Relaxed structures: amorphous La69Si31 oxynitride with 15% N

A learned potential made each cell by melting and quenching, and DFT then relaxed it at 0 K.

A cell of the glass, with its volume free (La27N9O51Si12), relaxed in r2SCAN+rVV10:
99
Lattice="11.5369 0 0 0 11.5369 0 0 0 11.5369" pbc="T T T"
La 1.033 3.467 0.086
O 5.453 3.217 0.328
O 8.448 7.977 0.347
O 1.441 8.455 0.257
O 2.319 1.293 0.408
O 10.976 6.259 0.422
O 8.947 11.093 0.394
Si 7.052 3.508 0.507
La 3.69 9.16 0.507
O 10.463 2.731 0.576
O 7.276 5.146 0.78
O 5.508 7.801 0.764
O 5.266 11.007 0.771
O 0.375 11.167 0.973
La 10.505 8.897 1.066
Si 1.66 0.404 1.632
O 7.789 2.564 1.623
La 1.403 6.52 1.916
La 10.105 0.949 2.23
La 9.783 4.673 2.198
La 7.233 7.081 2.229
O 2.786 10.903 2.224
O 0.705 4.389 2.401
O 1.055 1.317 2.832
O 9.498 7.092 2.822
La 5.038 0.463 2.877
O 3.42 7.503 2.923
O 9.514 10.05 2.929
O 0.587 8.498 3.196
O 7.761 4.913 3.485
O 6.889 10.756 3.52
O 10.174 3.02 3.695
O 3.975 4.989 3.87
Si 8.466 10.661 4.028
O 5.279 2.61 4.133
Si 4.14 6.609 4.083
La 2.356 9.48 4.182
La 7.765 2.635 4.292
O 5.642 7.167 4.309
La 0.875 3.184 4.369
N 9.076 0.607 4.52
La 10.306 8.134 4.71
O 4.23 10.86 4.72
Si 4.461 3.759 4.995
O 8.409 9.512 5.207
O 3.233 7.025 5.437
O 3.091 2.965 5.532
O 0.986 5.396 5.5
La 7.394 5.758 5.576
La 6.097 9.611 5.705
O 9.657 6.277 5.762
Si 1.825 6.548 6.212
O 0.982 7.981 6.196
O 1.617 10.506 6.195
O 8.288 3.608 6.274
N 5.184 4.545 6.315
La 9.866 0.499 6.825
O 11.518 2.474 6.81
O 6.881 7.75 6.928
La 3.824 0.331 7.002
Si 0.845 9.407 7.096
N 6.162 11.401 7.119
La 10.282 4.749 7.236
N 10.788 9.754 7.357
O 4.092 9.186 7.456
O 2.296 6.168 7.706
La 4.757 6.768 7.792
La 3.107 3.719 7.908
O 8.123 1.497 8.145
O 2.011 1.334 8.199
La 6.698 3.47 8.199
N 7.861 5.606 8.245
Si 0.561 2.09 8.339
Si 7.624 7.274 8.312
Si 7.236 0.078 8.376
O 4.633 2.114 8.513
O 1.671 9.094 8.502
O 9.09 7.931 8.615
Si 9.772 9.431 8.705
N 8.519 10.547 8.754
Si 3.345 9.25 8.905
N 11.03 1.091 9.146
O 0.966 3.5 9.096
O 4.731 4.944 9.162
O 10.795 5.743 9.182
O 6.589 7.697 9.5
O 3.615 7.856 9.742
N 3.436 10.619 9.845
O 6.621 0.345 9.905
La 1.101 6.868 10.017
O 10.712 9.323 10.06
La 0.934 11.005 10.107
La 9.074 1.342 10.498
La 8.996 5.997 10.538
O 7.775 3.397 10.551
La 4.559 1.126 10.668
La 7.157 9.722 11.063
La 4.72 5.653 11.306
N 2.418 5.446 11.524

A cell of the glass, with its volume free (La27N9O51Si12), relaxed in r2SCAN+rVV10:
99
Lattice="11.6543 0 0 0 11.6543 0 0 0 11.6543" pbc="T T T"
N 3.217 6.324 0.027
Si 1.199 1.428 0.25
N 10.989 5.183 0.2
O 2.599 2.253 0.436
O 1.048 7.862 0.419
O 8.336 6.179 0.464
La 8.843 9.54 0.568
O 5.78 6.627 0.705
N 8.713 3.585 0.973
Si 9.516 5.054 1.047
Si 4.262 6.12 1.317
La 1.414 10.19 1.274
O 7.321 0.993 1.536
La 9.748 1.456 1.521
Si 7.185 6.58 1.589
O 4.359 4.528 1.671
O 0.855 0.877 1.772
La 6.407 3.157 1.76
La 4.959 9.317 1.951
O 7.436 8.092 2.085
O 11.058 9.258 2.058
La 0.471 6.299 2.243
O 9.883 5.705 2.503
O 4.109 7.059 2.631
O 6.985 5.534 2.796
O 2.952 10.115 2.897
O 9.095 10.665 2.904
La 2.625 2.426 3.002
N 1.529 4.442 3.189
O 5.155 1.826 3.37
Si 10.465 9.921 3.439
O 6.032 10.122 3.74
La 7.235 0.328 3.834
O 9.368 1.981 3.835
O 11.494 10.93 4.188
La 8.958 4.49 4.312
La 7.692 8.471 4.429
O 10.078 8.697 4.409
La 4.754 5.646 4.553
O 6.586 3.564 4.772
Si 1.309 4.92 4.808
O 1.815 1.167 4.883
Si 5.343 2.454 4.905
O 11.503 5.709 4.901
La 2.115 10.489 5.048
O 3.947 3.293 5.102
O 2.51 5.956 5.268
La 11.095 1.466 5.409
O 8.656 6.462 5.491
O 5.953 7.416 5.49
O 1.166 3.673 5.876
O 7.791 10.469 5.867
N 5.717 1.247 6.01
O 9.575 3.365 6.335
La 10.906 7.627 6.343
O 1.441 8.722 6.321
La 2.734 2.049 6.907
O 9.61 0.409 6.995
O 4.764 5.564 7.022
La 7.701 2.114 7.1
O 3.103 11.346 7.092
La 7.26 6.44 7.231
La 5.482 10.712 7.16
Si 8.693 10.696 7.237
La 2.79 7.192 7.383
La 11.31 4.282 7.619
N 9.575 9.365 7.715
O 0.388 1.85 7.757
O 0.724 6.322 7.825
O 6.682 4.082 7.977
Si 5.134 4.601 8.261
O 4.371 8.834 8.305
O 7.531 11.266 8.286
N 9.575 6.647 8.385
O 4.014 3.468 8.543
O 7.408 8.173 8.947
Si 9.074 8.215 8.873
La 10.436 1.081 9.437
O 8.186 2.012 9.408
La 2.852 10.49 9.373
O 4.892 11.439 9.401
O 5.35 5.55 9.587
O 10.245 3.712 9.676
O 2.052 7.895 9.689
O 1.121 4.379 10.042
La 11.52 6.84 10.002
La 7.802 4.111 10.247
La 5.492 8.146 10.222
O 9.769 8.525 10.349
La 6.758 0.478 10.654
Si 11.434 3.861 10.841
La 3.517 4.005 10.84
O 1.369 0.097 10.929
O 5.968 2.944 11.163
Si 2.512 7.819 11.285
O 9.315 11.619 11.282
N 11.501 2.283 11.414
N 3.412 9.23 11.578
O 6.582 9.801 11.595

A cell of the glass, with its volume free (La27N9O51Si12), relaxed in r2SCAN+rVV10:
99
Lattice="11.51 0 0 0 11.51 0 0 0 11.51" pbc="T T T"
Si 5.793 7.586 0.065
N 2.17 8.131 0.054
O 1.244 1.326 0.158
O 7.914 2.878 0.211
Si 9.305 3.865 0.172
O 0.58 10.321 0.187
O 8.019 11.415 0.184
O 5.661 4.221 0.3
O 3.064 11.089 0.844
O 4.668 6.814 0.949
O 7.19 7.569 0.913
Si 1.5 11.466 1.029
O 9.407 9.402 1.235
O 10.347 0.577 1.253
Si 9.089 11.023 1.361
La 0.255 2.919 1.672
La 3.499 4.787 1.749
O 9.574 4.059 1.769
O 0.751 5.549 1.772
La 11.137 7.744 1.845
La 3.524 8.91 1.764
La 7.447 5.28 1.944
La 6.572 1.159 2.105
O 5.705 9.943 2.507
O 1.258 0.488 2.568
O 4.565 2.734 2.602
N 8.462 11.243 2.941
La 7.786 8.922 3.13
N 9.2 6.838 3.223
N 7.073 3.197 3.348
O 2.064 3.662 3.359
O 5.297 5.2 3.418
O 0.18 9.45 3.427
La 10.698 0.346 3.837
Si 5.473 3.548 3.775
O 10.904 2.795 3.867
O 2.739 7.336 3.973
Si 5.257 10.395 4.01
O 5.3 0.506 4.103
La 0.448 5.035 4.179
La 3.089 1.56 4.251
N 3.673 9.921 4.337
La 8.791 3.33 4.917
Si 9.441 6.882 4.898
Si 3.006 8.557 5.039
Si 0.062 9.04 4.968
O 6.366 9.803 5.093
N 4.673 3.304 5.249
O 11.057 7.491 5.171
O 9.744 5.431 5.578
La 3.94 5.58 5.561
O 8.401 7.92 5.624
O 1.518 9.015 5.741
O 9.242 1.068 5.788
O 10.652 10.085 5.755
O 0.389 1.218 6.072
O 1.683 5.199 6.158
O 3.775 8.035 6.385
O 3.123 0.815 6.452
Si 10.461 1.378 6.837
O 7.706 3.744 6.859
La 8.45 10.441 6.897
La 4.751 10.728 6.855
La 5.752 2.721 7.29
O 10.452 2.881 7.399
O 5.248 5.505 7.456
La 6.697 7.296 7.509
La 1.37 11.062 7.58
O 6.608 0.37 7.714
La 1.398 3.302 7.662
La 0.777 7.033 7.651
O 10.301 0.255 8.014
O 5.682 9.168 8.299
O 8.676 6.739 8.465
O 3.635 3.105 8.607
La 9.109 4.501 8.564
O 0.027 5.145 8.598
O 1.206 1.376 9.001
O 2.537 6.362 9.048
N 1.168 9.167 9.068
O 8.324 9.751 9.062
O 3.715 11.029 9.053
O 6.636 3.565 9.451
La 3.548 8.605 9.532
La 4.433 5.055 9.676
La 6.462 10.864 9.951
O 5.969 6.953 10.076
La 10.736 0.938 10.337
La 3.223 1.472 10.324
La 8.823 7.885 10.48
Si 0.853 8.856 10.737
N 10.598 3.23 10.848
La 0.878 5.586 10.794
N 11.077 7.723 10.947
Si 6.457 3.065 10.973
O 5.683 1.616 11.066
O 8.754 5.31 11.122
O 2.661 4.058 11.248
O 5.237 9.115 11.327

A cell of the glass, with its volume free (La27N9O51Si12), relaxed in r2SCAN+rVV10:
99
Lattice="11.5561 0 0 0 11.5561 0 0 0 11.5561" pbc="T T T"
O 9.455 0.374 0.059
O 7.92 6.041 0.192
O 1.224 0.486 0.684
La 5.075 1.18 0.69
O 2.992 6.994 0.823
O 11.505 6.665 0.903
N 0.53 4.029 1.031
Si 4.501 6.437 1.12
N 5.79 7.681 1.051
Si 2.215 10.856 1.2
O 7.046 2.201 1.267
N 3.8 2.982 1.721
O 9.352 3.854 1.672
La 8.128 11.351 1.7
O 5.808 10.267 1.972
O 3.346 0.118 2.079
La 9.232 6.496 2.097
O 1.555 9.757 2.161
Si 10.89 3.796 2.253
Si 6.398 8.739 2.276
N 8.086 8.776 2.42
N 4.401 5.726 2.646
La 1.673 6.154 2.718
O 11.111 2.276 2.831
Si 4.044 4.116 2.931
La 1.98 1.986 2.999
O 11.007 5.028 3.314
La 7.598 3.248 3.371
O 9.88 10.482 3.539
O 5.612 8.347 3.639
La 3.973 10.016 3.741
O 2.612 4.139 3.821
O 7.867 5.641 3.811
O 7.95 0.929 3.861
O 10.229 7.909 3.877
Si 9.009 9.075 3.851
O 5.232 3.663 4.083
O 2.483 8.041 4.095
La 0.444 9.585 4.173
O 2.159 11.547 4.586
La 5.805 6.425 4.842
La 10.045 1.23 4.872
O 1.059 6.214 5.213
O 9.176 3.411 5.265
N 8.224 9.189 5.308
La 10.246 5.602 5.539
O 0.894 2.082 5.64
Si 2.176 7.368 5.599
Si 5.204 3.207 5.703
O 4.872 10.464 5.734
La 7.026 11.322 5.877
Si 1.472 0.581 5.953
O 0.076 11.224 6.025
O 3.696 2.823 6.114
N 6.228 1.983 6.152
O 1.337 8.636 6.275
N 3.497 6.757 6.429
O 5.785 4.573 6.451
La 2.193 4.493 6.669
Si 8.067 8.414 6.803
O 6.684 7.523 6.914
O 8.97 1.047 7.008
O 9.36 7.391 7.108
O 11.368 4.457 7.168
O 2.3 0.497 7.33
La 7.85 3.211 7.386
La 3.539 9.361 7.474
O 8.176 9.639 7.938
La 11.086 9.579 7.942
La 11.163 2.275 8.009
La 4.625 1.695 8.249
La 5.209 6.08 8.497
O 3.669 4.21 8.643
O 1.63 9.589 8.89
O 4.475 10.939 8.92
O 7.546 4.961 9.001
O 11.106 0.068 9.148
O 6.744 2.041 9.236
O 3.936 7.972 9.338
La 8.426 0.199 9.49
La 9.114 6.745 9.484
O 9.461 2.465 9.6
La 1.975 0.159 9.744
O 10.942 8.094 9.674
O 1.08 2.456 9.765
O 6.767 7.596 10.045
O 1.248 5.586 10.414
O 3.783 1.757 10.465
La 1.645 7.943 10.561
La 5.261 9.514 10.632
O 10.201 4.992 10.748
La 2.924 3.902 10.844
La 7.867 3.643 10.95
O 6.831 11.121 11.103
N 5.173 5.568 11.291
La 11.038 1.914 11.417
Si 6.479 6.677 11.365
Si 0.05 5.311 11.492
O 2.932 10.161 11.469

A cell of the glass, with its volume free (La27N9O51Si12), relaxed in r2SCAN+rVV10:
99
Lattice="11.5786 0 0 0 11.5786 0 0 0 11.5786" pbc="T T T"
La 4.561 0.024 0.284
Si 0.038 7.596 0.43
N 11.198 2.402 0.493
La 4.002 3.72 0.666
N 8.991 0.778 0.894
Si 10.659 0.824 0.86
O 3.714 6.279 0.862
La 0.415 4.521 1.008
O 10.727 8.79 1.047
O 2.433 0.836 1.208
La 1.345 10.241 1.276
O 5.738 2.097 1.483
O 8.114 3.519 1.465
O 0.91 6.978 1.67
O 3.476 9.523 1.695
La 8.247 10.241 1.722
O 8.319 7.638 1.986
N 5.948 10.596 1.981
O 5.781 4.642 2.148
Si 6.662 3.279 2.164
O 11.276 0.336 2.371
O 2.447 4.215 2.424
Si 4.784 9.598 2.695
La 2.977 6.546 2.992
La 1.602 1.935 3.105
La 9.294 2.162 3.207
O 11.232 3.756 3.237
La 10.527 7.398 3.28
La 6.871 6.417 3.356
N 5.128 8.041 3.391
O 7.038 2.834 3.709
O 8.399 11.524 3.764
La 6.009 0.609 3.96
O 3.661 1.578 4.214
N 4.42 10.302 4.285
O 0.724 5.975 4.371
N 0.237 8.907 4.372
Si 0.232 4.449 4.612
N 8.763 6.575 4.824
La 10.631 10.917 4.8
O 4.696 5.654 4.927
O 0.989 0.585 5.038
Si 4.904 8.795 4.964
O 1.359 3.454 5.195
La 3.856 3.428 5.592
O 10.515 4.41 5.641
O 9.887 1.579 5.654
N 3.611 8.04 5.838
La 2.99 11.487 5.773
Si 9.506 5.685 6.017
O 6.166 8.892 6.025
Si 4.094 6.44 6.243
O 5.901 1.027 6.318
La 1.057 7.772 6.255
O 2.732 5.623 6.653
O 10.569 6.72 6.804
O 10.129 10.025 6.897
La 0.253 2.063 7.034
La 8.512 8.395 7.092
La 8.239 1.198 7.227
O 2.773 2.05 7.216
O 8.575 5.185 7.27
O 5.109 6.508 7.526
O 4.831 3.707 7.709
O 3.587 10.946 8.039
La 4.75 8.782 8.164
O 1.013 0.028 8.502
La 4.947 1.458 8.455
N 1.889 8.99 8.477
O 8.043 10.713 8.451
La 6.602 4.849 8.635
O 0.461 3.686 8.654
O 9.951 1.264 8.838
La 2.698 4.477 8.792
Si 2.232 10.592 8.92
O 7.152 2.494 8.993
La 10.539 5.624 8.971
O 6.906 8.499 8.975
O 1.288 6.44 9.144
O 9.648 7.965 9.168
La 10.394 10.482 9.256
Si 7.186 9.992 9.637
Si 1.93 7.817 9.664
O 5.767 10.749 9.859
O 3.529 7.553 10.094
O 8.522 5.011 10.173
O 4.638 5.142 10.3
La 1.408 1.637 10.547
O 3.89 1.969 10.487
O 2.553 10.818 10.505
La 8.746 2.565 10.814
O 8.146 9.789 10.92
O 1.104 8.33 11.003
O 1.968 3.911 11.088
Si 4.518 6.596 11.081
La 8.293 7.279 11.15
O 5.968 7.222 11.228
O 10.777 6.363 11.393
O 11.435 11.39 11.359

A cell of the glass, with its volume free (La27N9O51Si12), relaxed in r2SCAN+rVV10:
99
Lattice="11.5118 0 0 0 11.5118 0 0 0 11.5118" pbc="T T T"
O 2.004 7.087 0.033
O 0.102 8.845 0.033
La 5.83 10.278 0.387
Si 1.126 2.711 0.454
La 9.851 4.427 0.467
O 10.518 11.485 0.551
La 6.461 6.681 0.654
Si 1.447 8.357 0.906
O 1.757 1.278 0.996
La 9.226 9.43 1.003
O 2.319 9.753 0.972
O 9.095 2.195 1.144
La 4.161 2.066 1.227
Si 9.81 0.84 1.741
O 8.054 5.279 1.688
O 0.518 3.527 1.79
O 4.806 6.207 2.132
O 10.059 7.519 2.091
O 6.864 8.617 2.322
O 8.593 11.437 2.359
O 3.878 0.19 2.578
N 1.239 7.922 2.551
La 1.52 11.229 2.792
O 5.639 2.698 2.852
N 10.857 1.25 2.982
Si 11.17 2.894 3.138
Si 11.172 8.223 3.108
La 3.772 7.982 3.337
O 10.927 9.825 3.264
La 7.886 2.732 3.35
N 10.136 4.196 3.449
La 1.071 5.556 3.618
La 8.724 6.133 3.675
Si 6.86 8.724 3.963
La 4.896 4.699 4.051
O 0.828 2.97 4.287
N 3.094 6.159 4.385
O 5.739 9.824 4.408
O 3.377 2.784 4.529
O 10.891 7.342 4.46
O 8.391 8.938 4.497
O 6.294 7.294 4.617
La 4.824 0.709 4.67
La 9.278 11.288 4.685
O 7.1 0.981 4.846
O 7.264 4.529 4.866
O 2.023 0.59 4.979
Si 2.009 2.228 5.182
O 9.346 2.15 5.313
O 3.099 8.755 5.66
O 0.692 5.391 5.832
La 10.687 3.814 6.244
La 10.045 8.11 6.531
O 10.99 10.927 6.467
O 4.601 4.809 6.601
O 1.536 2.656 6.653
La 2.583 6.489 6.704
La 5.233 9.067 6.693
O 4.165 11.072 6.839
La 7.668 2.014 6.869
O 5.185 2.14 6.851
La 6.847 5.992 6.876
La 1.859 10.329 6.94
N 9.302 5.733 7.224
O 7.459 8.221 7.218
O 0.693 8.243 7.413
Si 4.94 3.579 7.623
N 8.532 11.412 7.577
Si 10.214 0.149 7.735
O 10.428 1.8 7.969
N 6.5 3.891 8.262
N 4.286 7.402 8.452
La 4.393 0.723 8.834
O 3.844 3.326 8.808
La 1.377 3.065 8.914
Si 9.302 6.151 8.872
O 2.14 0.755 8.952
O 1.815 5.497 8.963
O 9.686 7.776 8.968
La 7.929 9.513 9.106
O 10.758 10.953 9.14
O 5.397 9.875 9.249
O 7.776 5.908 9.543
O 2.744 9.503 9.462
La 0.543 7.404 9.584
Si 4.203 8.677 9.57
Si 7.022 4.392 9.772
O 10.404 5.528 9.914
La 9.301 1.338 10.295
O 8.211 3.466 10.373
La 3.569 5.615 10.412
La 1.141 11.081 10.677
N 11.449 2.555 10.814
O 5.819 4.724 10.821
O 7.801 11.132 10.932
O 4.84 0.663 11.144
O 4.641 8.213 11.105
O 7.61 8.501 11.229
O 2.463 3.55 11.477
